Relaxed surfaces of Hg2GeSiGa4P8 (P-42m)

Miller indices refer to the conventional cell with roughly a = 5.6 Å, c = 10.9 Å. A slab's termination, or an adsorbate's site, needn't be the most stable one. Unless it was free, the lattice is the bulk crystal's, which may come from another functional.

A (110) slab (12 Ga, 3 Ge, 6 Hg, 24 P and 3 Si atoms), relaxed in r2SCAN with the first 16 atoms held:
48
Lattice="7.8694 0 0 0 10.8322 0 0 0 24.1412" pbc="T T F"
P 3.935 1.357 11.005
P 0 6.83 11.047
Ga 1.967 2.682 11.169
Ga 5.902 2.682 11.169
Ga 1.967 8.151 11.169
Ga 5.902 8.151 11.169
P 0 1.357 11.334
P 3.935 6.83 11.291
Si 0 0 13.136
Hg 3.935 0 13.136
P 2.09 4.002 13.136
P 5.78 4.002 13.136
Hg 0 5.416 13.136
Ge 3.935 5.416 13.136
P 1.803 9.475 13.136
P 6.066 9.475 13.136
P 0 1.327 6.709
P 3.935 6.772 6.704
P 0 6.679 7.207
P 3.935 1.181 7.268
Ga 2.092 7.779 7.644
Ga 5.777 7.779 7.644
Ga 1.848 2.311 7.661
Ga 6.022 2.311 7.661
Hg 0 0.15 9.03
Hg 3.935 5.581 9.013
P 1.893 4.043 9.228
P 5.976 4.043 9.228
Ge 0 5.408 9.163
P 2.091 9.507 9.227
P 5.778 9.507 9.227
Si 3.935 10.823 9.174
P 0 1.371 14.917
P 3.935 6.836 14.977
Ga 1.944 2.7 15.134
Ga 5.926 2.7 15.134
Ga 1.991 8.169 15.138
Ga 5.878 8.169 15.138
P 3.935 1.4 15.305
P 0 6.867 15.267
Ge 0 5.024 16.593
Si 3.935 10.437 16.563
Hg 3.935 5.005 16.713
Hg 0 10.439 16.734
P 1.8 3.831 17.215
P 6.069 3.831 17.215
P 2.181 9.321 17.209
P 5.689 9.321 17.209

A (103) slab (32 Ga, 8 Ge, 16 Hg, 64 P and 8 Si atoms), relaxed in r2SCAN:
128
Lattice="11.1291 0 0 0 19.9001 0 0 0 26.2558" pbc="T T F"
P 9.75 4.9 7.442
P 1.301 14.575 7.405
Ge 10.48 2.74 7.675
P 7.551 14.169 7.787
P 4.862 4.288 7.851
P 6.728 18.269 7.902
Si 2.048 12.602 7.957
P 1.207 18.324 7.997
P 3.905 8.283 8.121
P 9.753 8.711 8.17
Hg 0.32 10.639 8.347
Ga 2.475 16.393 8.319
Ga 10.898 6.672 8.412
Ga 8.047 16.363 8.37
Ga 5.33 6.467 8.485
Hg 8.328 0.001 8.739
P 6.483 2.973 8.724
P 9.157 12.85 8.698
Hg 2.461 0.404 8.803
P 1.378 2.674 8.866
Hg 5.316 10.139 8.878
P 4.061 12.418 8.881
Ga 8.261 4.442 9.266
Ga 5.687 14.196 9.303
Ga 10.938 14.277 9.291
Ga 3.013 4.326 9.384
P 4.385 16.182 9.587
P 1.667 6.299 9.696
P 7.278 6.539 9.713
P 9.907 16.34 9.721
Ge 0.115 18.195 10.044
Ge 5.61 18.163 9.976
Si 2.865 8.162 10.123
Si 8.559 8.372 10.066
P 4.347 0.174 10.457
P 7.157 10.091 10.539
P 9.955 0.202 10.558
P 1.574 9.965 10.597
Ga 0.128 2.205 10.848
Ga 5.65 2.198 10.792
Ga 8.373 12.121 10.801
Ga 2.835 11.933 10.919
P 1.294 13.766 11.146
P 9.627 3.899 11.195
P 6.855 13.834 11.327
P 4.151 3.914 11.41
Hg 0.058 5.852 11.633
Hg 2.81 15.764 11.594
Hg 5.695 5.931 11.66
Hg 8.322 15.855 11.652
P 6.888 17.887 11.922
P 4.132 7.892 11.987
P 9.702 7.894 11.968
P 1.404 17.857 11.96
Ga 2.906 19.671 12.331
Ga 0.058 9.661 12.39
Ga 5.661 9.677 12.382
Ga 8.4 19.678 12.359
P 7.109 1.758 12.628
P 9.832 11.632 12.626
P 1.611 1.761 12.655
P 4.328 11.634 12.714
Si 8.422 3.548 13.062
Ge 0.011 13.495 13.055
Si 2.858 3.576 13.194
Ge 5.576 13.53 13.2
P 9.893 15.391 13.542
P 1.544 5.367 13.628
P 7.176 5.364 13.601
P 4.267 15.393 13.63
Ga 2.835 7.346 13.897
Ga 8.47 7.353 13.925
Ga 0.096 17.348 13.874
Ga 5.622 17.364 13.866
P 1.323 9.138 14.333
P 6.968 9.167 14.296
P 4.137 19.131 14.288
P 9.697 19.132 14.269
Hg 0.13 1.194 14.596
Hg 5.622 1.272 14.622
Hg 2.758 11.17 14.603
Hg 8.375 11.261 14.662
P 9.715 3.211 14.846
P 1.29 13.191 14.929
P 4.062 3.226 15.061
P 6.859 13.258 15.11
Ga 8.4 15.091 15.337
Ga 5.692 4.919 15.407
Ga 0.086 4.926 15.463
Ga 2.808 14.904 15.455
P 4.39 6.923 15.698
P 1.593 16.934 15.716
P 7.138 17.06 15.659
P 9.911 6.95 15.799
Si 8.429 18.862 16.133
Ge 5.679 8.83 16.211
Si 2.994 18.653 16.19
Ge 0.045 8.862 16.28
P 1.714 0.585 16.543
P 4.342 10.685 16.534
P 7.232 0.826 16.56
P 9.95 10.842 16.669
Ga 8.577 2.799 16.872
Ga 2.697 2.683 16.99
Ga 5.374 12.748 16.964
Ga 0.122 12.829 16.953
P 6.943 4.451 17.39
P 9.626 14.607 17.375
Hg 10.88 16.886 17.378
P 0.919 4.152 17.532
Hg 8.026 6.721 17.453
Hg 2.763 7.124 17.516
P 3.593 14.174 17.558
Ga 5.333 0.452 17.844
Ga 10.895 0.657 17.771
Ga 8.039 10.632 17.937
Ga 2.482 10.661 17.885
Hg 5.885 16.386 17.909
P 4.188 18.314 18.086
P 9.469 18.742 18.134
P 6.772 8.701 18.259
Si 7.612 14.423 18.299
P 10.427 2.837 18.405
P 1.163 8.756 18.353
P 1.986 12.856 18.469
Ge 4.915 4.384 18.581
P 4.185 2.224 18.814
P 6.865 12.45 18.851

A (102) slab (12 Ga, 3 Ge, 6 Hg, 24 P and 3 Si atoms), relaxed in r2SCAN with the first 16 atoms held:
48
Lattice="5.5645 0 0 0 15.5304 0 0 0 24.0295" pbc="T T F"
P 4.057 9.582 10.976
Ga 0 11.419 11.035
P 4.26 13.399 10.951
Ga 0 3.691 11.073
P 4.057 5.528 11.133
Hg 0 7.555 11.054
Ge 0 15.32 11.054
P 4.26 1.711 11.157
P 1.507 3.701 12.911
Ga 2.782 1.697 13.014
Si 2.782 5.562 12.995
Ga 2.782 9.426 12.976
P 1.305 11.282 13.012
Hg 2.782 13.327 12.995
P 1.305 15.372 12.977
P 1.507 7.422 13.078
P 4.255 1.881 6.758
P 3.848 13.641 6.892
P 4.081 5.642 7.132
P 3.928 9.427 7.131
Hg 5.176 11.621 7.483
Ge 5.201 3.72 7.619
Ga 5.14 15.404 7.575
Ga 5.207 7.614 7.753
Hg 2.865 1.758 8.996
P 1.545 7.677 9.047
Ga 2.832 13.384 9
P 1.336 3.786 9.127
Ga 2.765 5.676 9.127
Si 2.82 9.563 9.056
P 1.338 15.272 9.132
P 1.507 11.405 9.153
P 4.075 5.602 14.852
P 4.247 9.41 14.882
P 4.096 1.581 14.98
Hg 0.064 3.605 15.045
Ga 0.043 7.462 15.014
Ge 0.039 11.305 15.002
P 4.311 13.26 15.012
Ga 5.554 15.241 14.96
Ga 2.444 13.3 16.35
Si 2.418 1.635 16.401
Ga 2.338 5.45 16.44
Hg 2.366 9.248 16.588
P 1.347 15.314 16.93
P 1.193 11.47 17
P 1.038 7.205 17.131
P 1.512 3.409 17.253
